Relaxed structures from a DFT study of the asymmetric 38° grain boundary (-1 0 -2)/(-3 0 -1) in C54 TiSi2

They can include metastable forms and reference structures, such as a clean host or a free molecule. Learned potentials proposed many of the starting structures, and made any amorphous part.

A form of the boundary (164 Si and 82 Ti atoms), relaxed in r2SCAN:
246
Lattice="8.228 0 -0.0062 0 12.9043 0.0017 -0.2415 1.5648 32.6897" pbc="T T T"
Si 0.309 2.056 0.394
Ti 3.086 2.054 0.4
Si 5.867 2.06 0.381
Si 1.761 8.526 0.398
Si 4.436 8.527 0.409
Ti 7.208 8.52 0.403
Si 2.341 6.19 1.163
Ti 5.131 6.192 1.189
Si 7.895 6.188 1.172
Ti 1.026 12.641 1.203
Si 3.81 12.63 1.191
Si 6.473 12.64 1.191
Si 4.44 3.854 1.947
Si 1.75 3.847 1.99
Ti 7.208 3.859 1.978
Si 0.305 10.317 1.992
Ti 3.081 10.312 2.006
Si 5.864 10.325 1.976
Si 2.349 1.508 2.783
Ti 5.128 1.528 2.757
Si 7.924 1.524 2.774
Ti 1.025 8.003 2.773
Si 3.809 8.01 2.769
Si 6.468 7.989 2.798
Si 0.382 5.649 3.502
Ti 3.099 5.699 3.511
Si 5.871 5.654 3.534
Si 1.755 12.092 3.604
Si 4.403 12.103 3.584
Ti 7.21 12.108 3.589
Si 3.737 3.337 4.269
Si 6.461 3.258 4.33
Ti 1.054 3.336 4.434
Si 2.371 9.766 4.439
Ti 5.146 9.79 4.353
Si 7.889 9.775 4.387
Si 5.904 0.973 5.097
Si 0.394 1.001 5.195
Ti 3.132 0.986 5.161
Si 1.698 7.459 5.151
Si 4.399 7.517 5.203
Ti 7.128 7.478 5.267
Si 7.728 5.089 5.673
Si 2.499 5.303 5.827
Ti 5.122 5.161 5.856
Ti 0.979 11.522 6.002
Si 3.775 11.51 5.987
Si 6.452 11.527 5.996
Si 4.617 2.811 6.509
Si 0.448 9.193 6.721
Ti 7.171 2.817 6.806
Si 5.588 9.403 6.801
Ti 3.012 9.204 6.993
Si 1.106 4.032 7.136
Ti 5.031 0.386 7.371
Si 7.773 0.409 7.41
Si 3.648 6.666 7.419
Si 2.29 13.136 7.427
Si 6.549 6.303 7.562
Ti 0.924 6.757 7.556
Ti 2.826 2.465 8.247
Si 7.112 8.472 8.357
Ti 7.021 11.131 8.582
Si 4.262 11.153 8.562
Si 5.462 2.326 8.666
Si 1.562 11.042 8.694
Ti 4.99 4.764 8.837
Si 7.789 4.79 8.887
Si 2.344 4.808 9.066
Si 3.692 0.549 9.643
Ti 0.935 0.581 9.618
Si 6.491 0.482 9.729
Si 5.596 7.021 9.794
Ti 3.018 7.083 9.763
Si 0.523 7.529 9.965
Si 2.299 9.382 10.307
Ti 4.967 9.372 10.337
Si 1.547 2.895 10.499
Ti 7.07 2.925 10.47
Si 4.126 2.921 10.57
Si 7.643 9.58 10.575
Ti 0.871 5.263 11.215
Ti 2.924 11.637 11.188
Si 5.669 11.625 11.226
Si 3.712 5.231 11.327
Si 6.361 5.216 11.266
Si 0.232 11.736 11.255
Ti 5.019 1.036 12.035
Ti 7.098 7.533 12.003
Si 2.232 1.027 12.056
Si 7.782 1.093 12.057
Si 1.695 7.508 12.133
Si 4.289 7.57 12.068
Ti 2.931 3.347 12.831
Si 5.724 3.344 12.827
Si 0.181 3.39 12.825
Ti 0.885 9.834 12.804
Si 3.654 9.841 12.814
Si 6.334 9.799 12.839
Si 2.23 5.646 13.633
Ti 5.012 5.657 13.605
Si 7.79 5.679 13.614
Si 1.607 12.104 13.62
Si 4.3 12.109 13.602
Ti 7.063 12.103 13.568
Ti 0.899 1.502 14.382
Si 3.674 1.495 14.387
Si 6.348 1.494 14.391
Si 5.744 7.945 14.404
Si 0.185 7.975 14.402
Ti 2.978 7.961 14.394
Si 1.617 3.786 15.193
Si 4.293 3.796 15.177
Ti 7.068 3.793 15.166
Si 2.226 10.248 15.169
Ti 4.996 10.246 15.16
Si 7.776 10.261 15.171
Si 5.726 12.541 15.947
Ti 0.889 6.089 15.953
Si 3.669 6.086 15.953
Si 6.347 6.085 15.957
Si 0.181 12.544 15.951
Ti 2.954 12.541 15.953
Si 2.236 1.932 16.742
Ti 5.008 1.933 16.736
Si 7.78 1.93 16.738
Si 1.615 8.388 16.733
Si 4.293 8.387 16.736
Ti 7.073 8.385 16.736
Si 0.185 4.213 17.518
Ti 2.965 4.227 17.53
Si 5.736 4.226 17.52
Ti 0.894 10.681 17.524
Si 3.669 10.678 17.512
Si 6.345 10.688 17.497
Si 2.218 6.528 18.285
Ti 4.984 6.512 18.296
Si 7.776 6.499 18.287
Si 1.614 12.98 18.299
Si 4.288 12.979 18.302
Ti 7.062 12.971 18.307
Ti 0.898 2.371 19.122
Si 3.661 2.365 19.087
Si 6.355 2.37 19.069
Si 0.172 8.794 19.076
Ti 2.95 8.816 19.084
Si 5.732 8.828 19.056
Si 4.308 4.632 19.875
Ti 7.077 4.639 19.885
Si 1.628 4.674 19.85
Si 2.238 11.129 19.862
Ti 5.031 11.126 19.859
Si 7.78 11.083 19.864
Si 3.672 6.903 20.621
Si 6.267 6.965 20.556
Si 0.18 13.38 20.632
Si 5.73 13.447 20.634
Ti 0.864 6.941 20.687
Ti 2.943 13.437 20.655
Si 7.73 2.737 21.435
Si 4.249 9.242 21.362
Si 1.601 9.258 21.424
Si 2.293 2.849 21.463
Ti 5.038 2.836 21.502
Ti 7.091 9.211 21.475
Si 0.319 4.894 22.115
Si 3.836 11.553 22.119
Ti 0.892 11.548 22.219
Si 6.414 11.578 22.19
Ti 2.995 5.102 22.353
Si 5.663 5.091 22.383
Si 7.438 6.944 22.724
Ti 4.944 7.391 22.926
Si 2.366 7.453 22.896
Si 4.27 13.924 23.046
Si 1.471 13.992 22.96
Ti 7.027 13.893 23.071
Si 5.618 9.666 23.623
Si 0.173 9.684 23.802
Ti 2.971 9.709 23.853
Si 6.399 3.432 23.996
Si 2.5 12.147 24.024
Ti 0.941 3.343 24.107
Si 3.7 3.32 24.127
Si 0.85 6.001 24.332
Ti 5.136 12.009 24.443
Ti 7.038 7.716 25.133
Si 1.413 8.17 25.128
Si 5.672 1.338 25.263
Si 4.314 7.807 25.27
Si 0.189 14.064 25.279
Ti 2.931 14.087 25.319
Si 6.856 10.441 25.554
Ti 4.949 5.27 25.696
Si 2.374 5.071 25.888
Ti 0.791 11.656 25.884
Si 7.514 5.28 25.968
Si 3.345 11.662 26.18
Si 1.51 2.946 26.694
Si 4.187 2.964 26.703
Ti 6.983 2.952 26.687
Ti 2.84 9.312 26.834
Si 5.462 9.17 26.862
Si 0.234 9.384 27.016
Ti 0.834 6.995 27.422
Si 3.563 6.956 27.487
Si 6.264 7.014 27.538
Ti 4.83 13.487 27.528
Si 7.567 13.472 27.494
Si 2.057 13.501 27.592
Si 0.073 4.699 28.302
Ti 2.816 4.683 28.336
Si 5.59 4.708 28.25
Ti 6.908 11.137 28.255
Si 4.225 11.137 28.42
Si 1.501 11.215 28.36
Ti 0.752 2.366 29.101
Si 3.559 2.371 29.106
Si 6.207 2.381 29.085
Si 2.091 8.82 29.156
Ti 4.862 8.774 29.178
Si 7.58 8.824 29.187
Si 1.493 6.485 29.891
Si 4.152 6.464 29.92
Ti 6.937 6.47 29.916
Si 0.038 12.95 29.915
Ti 2.834 12.945 29.932
Si 5.613 12.966 29.906
Si 2.097 4.148 30.714
Ti 4.881 4.162 30.683
Si 7.657 4.156 30.697
Ti 0.754 10.614 30.711
Si 3.522 10.619 30.742
Si 6.212 10.627 30.7
Si 1.489 1.833 31.498
Si 4.152 1.844 31.499
Ti 6.935 1.832 31.486
Si 0.066 8.285 31.517
Ti 2.831 8.282 31.5
Si 5.621 8.283 31.527
Si 3.525 5.946 32.28
Si 6.201 5.947 32.291
Ti 0.754 5.954 32.287
Si 2.095 12.414 32.308
Ti 4.876 12.42 32.29
Si 7.653 12.417 32.295

A form of the boundary (156 Si and 78 Ti atoms), relaxed in r2SCAN:
234
Lattice="8.228 0 0.0057 0 12.9043 0.0037 4.022 -6.384 30.8617" pbc="T T T"
Si 2.342 2.07 0.369
Ti 5.131 2.075 0.356
Si 7.916 2.062 0.35
Ti 1.029 8.508 0.42
Si 3.795 8.506 0.415
Si 6.473 8.51 0.425
Si 0.305 6.19 1.188
Ti 3.081 6.201 1.176
Si 5.862 6.182 1.23
Si 1.767 12.627 1.214
Si 4.431 12.631 1.168
Ti 7.212 12.633 1.182
Si 3.795 3.887 1.939
Si 6.482 3.866 1.95
Ti 1.033 3.879 1.956
Si 2.35 10.3 2.034
Ti 5.131 10.299 2.005
Si 7.923 10.306 2.031
Ti 3.117 1.55 2.718
Si 5.893 1.512 2.696
Si 8.542 1.537 2.725
Si 1.763 7.961 2.8
Si 4.433 7.969 2.79
Ti 7.197 7.974 2.797
Si 2.389 5.642 3.555
Si 7.933 5.658 3.615
Si 3.788 12.092 3.562
Si 6.428 12.085 3.554
Ti 5.202 5.668 3.714
Ti 1.001 12.123 3.663
Si 4.423 3.33 4.238
Ti 7.184 3.328 4.294
Si 1.782 3.354 4.32
Si 8.497 9.724 4.404
Ti 3.06 9.765 4.446
Si 5.836 9.758 4.438
Si 2.347 1.046 4.959
Ti 5.121 1.018 5.023
Si 7.681 0.986 5.034
Si 6.465 7.517 5.138
Ti 1.135 7.385 5.216
Si 3.826 7.446 5.151
Si 8.699 4.703 5.857
Si 4.474 11.556 5.898
Ti 3.106 4.957 5.963
Si 1.618 11.27 5.99
Ti 7.161 11.396 5.955
Si 5.737 4.418 6.1
Ti 0.976 0.563 6.945
Si 3.563 0.658 6.946
Si 7.73 6.902 6.992
Si 6.553 0.488 7.142
Ti 5.205 6.645 7.139
Ti 5.042 9.362 7.058
Si 2.694 7.082 7.327
Si 2.131 9.344 7.322
Ti 7.308 2.849 7.411
Si 4.333 2.932 7.433
Si 1.801 2.928 7.516
Si 7.838 9.358 7.483
Ti 2.965 -1.313 8.311
Ti 9.269 5.238 8.33
Si 5.687 -1.362 8.398
Si 8.407 -1.269 8.405
Si 6.666 5.083 8.444
Si 3.692 5.168 8.479
Ti 5.063 1.042 9.133
Si 2.284 1.012 9.208
Si 7.896 1.065 9.231
Ti 7.167 7.517 9.254
Si 4.486 7.745 9.276
Si 1.584 7.428 9.429
Ti 3.1 3.296 9.924
Si 5.872 3.289 9.938
Si 8.577 3.348 9.928
Ti 9.17 9.773 9.892
Si 6.444 9.794 9.959
Si 3.645 9.872 9.985
Ti 5.138 5.641 10.604
Si 4.378 -0.791 10.734
Ti 7.13 -0.828 10.734
Si 7.934 5.625 10.743
Si 1.682 -0.85 10.754
Si 2.387 5.589 10.781
Si 3.761 1.485 11.539
Si 6.442 1.465 11.539
Ti 9.214 1.471 11.528
Ti 3.065 7.93 11.492
Si 5.839 7.913 11.556
Si 8.471 7.96 11.583
Si 1.728 3.746 12.322
Si 4.421 3.793 12.276
Ti 7.193 3.758 12.278
Si 2.306 10.209 12.318
Ti 5.084 10.229 12.271
Si 7.86 10.24 12.317
Ti 3.041 -0.396 13.073
Si 5.815 -0.396 13.102
Si 8.495 -0.389 13.094
Si 6.456 6.041 13.084
Si 3.781 6.078 13.079
Ti 9.223 6.05 13.086
Si 2.329 1.898 13.881
Ti 5.097 1.91 13.859
Si 7.872 1.903 13.876
Ti 7.165 8.35 13.871
Si 9.942 8.347 13.885
Si 4.386 8.374 13.871
Si 6.436 -2.256 14.644
Ti 9.211 -2.256 14.649
Si 3.759 -2.245 14.65
Ti 3.071 4.199 14.627
Si 5.839 4.193 14.647
Si 8.515 4.19 14.652
Si 4.362 0.037 15.442
Si 9.908 0.032 15.444
Si 2.342 6.488 15.428
Ti 5.11 6.494 15.414
Si 7.888 6.484 15.429
Ti 7.14 0.026 15.457
Si 3.735 2.33 16.219
Si 6.411 2.328 16.224
Ti 9.179 2.321 16.244
Ti 3.038 8.777 16.222
Si 5.814 8.777 16.227
Si 8.491 8.765 16.222
Si 7.863 -1.854 17
Si 2.307 -1.827 16.986
Ti 5.085 -1.829 17
Si 4.378 4.618 16.995
Ti 7.153 4.61 17.012
Si 9.921 4.623 16.99
Si 8.469 0.442 17.792
Ti 3.027 0.47 17.785
Si 5.794 0.479 17.787
Si 3.755 6.909 17.777
Si 6.434 6.916 17.769
Ti 9.209 6.916 17.798
Si 10.522 2.775 18.549
Si 4.39 -3.72 18.554
Ti 7.166 -3.708 18.6
Si 9.944 -3.689 18.553
Si 7.829 2.727 18.595
Ti 5.057 2.762 18.593
Si 3.779 -1.44 19.288
Si 6.411 -1.393 19.315
Ti 3.036 5.049 19.343
Si 8.489 5.035 19.332
Si 5.808 5.055 19.332
Ti 9.185 -1.41 19.379
Si 4.316 0.895 20.128
Si 9.863 0.931 20.09
Ti 5.12 7.348 20.137
Si 7.872 7.312 20.137
Si 10.568 7.37 20.117
Ti 7.112 0.879 20.267
Si 8.605 -3.352 20.886
Si 5.806 -3.274 20.912
Si 3.673 3.173 20.943
Si 6.378 3.232 20.933
Ti 9.15 3.224 20.947
Ti 3.08 -3.252 20.979
Si 10.666 -0.907 21.442
Si 7.764 -1.225 21.595
Ti 5.083 -0.997 21.617
Si 4.354 5.455 21.64
Ti 7.187 5.478 21.738
Si 9.966 5.508 21.663
Si 5.584 1.438 22.427
Si 8.558 1.352 22.392
Ti 2.981 1.282 22.541
Si 3.843 7.789 22.466
Si 6.563 7.883 22.473
Ti 9.285 7.833 22.56
Si 4.412 -2.838 23.388
Si 7.917 3.588 23.438
Si 10.448 3.592 23.355
Si 10.119 -2.824 23.549
Si 9.556 -0.561 23.544
Ti 4.942 3.672 23.46
Ti 7.045 -0.125 23.732
Si 5.697 6.033 23.729
Ti 7.208 -2.841 23.814
Si 4.52 -0.382 23.879
Si 8.687 5.862 23.925
Ti 11.274 5.958 23.926
Si 6.513 2.103 24.771
Ti 5.089 -4.876 24.916
Si 10.632 -4.75 24.881
Ti 9.144 1.563 24.908
Si 7.776 -5.036 24.973
Si 3.551 1.817 25.014
Si 5.785 -0.996 25.733
Si 8.424 -0.925 25.72
Ti 11.115 -0.864 25.655
Si 4.569 5.535 25.837
Ti 7.129 5.502 25.848
Si 9.903 5.474 25.912
Si 6.414 -3.238 26.433
Ti 9.19 -3.245 26.425
Si 3.753 -3.204 26.467
Ti 5.066 3.192 26.577
Si 7.827 3.191 26.633
Si 10.468 3.167 26.551
Ti 11.249 -5.602 27.208
Ti 7.047 0.853 27.157
Si 5.822 -5.565 27.317
Si 8.462 -5.572 27.309
Si 4.317 0.863 27.256
Si 9.861 0.879 27.316
Ti 5.053 -1.454 28.074
Si 7.817 -1.449 28.081
Si 10.487 -1.44 28.071
Si 3.708 4.983 28.146
Si 6.357 5.009 28.175
Ti 9.133 4.971 28.153
Si 4.327 -3.786 28.84
Si 9.9 -3.78 28.837
Ti 7.119 -3.779 28.866
Si 8.455 2.633 28.932
Ti 11.217 2.641 28.915
Si 5.768 2.655 28.921
Si 6.388 0.338 29.641
Ti 5.037 -6.112 29.689
Si 7.819 -6.111 29.703
Si 10.483 -6.107 29.657
Ti 9.169 0.32 29.695
Si 11.945 0.33 29.683
Si 5.777 -1.99 30.446
Si 8.455 -1.985 30.456
Ti 11.221 -1.988 30.451
Ti 7.119 4.445 30.515
Si 4.334 4.459 30.521
Si 9.908 4.451 30.502
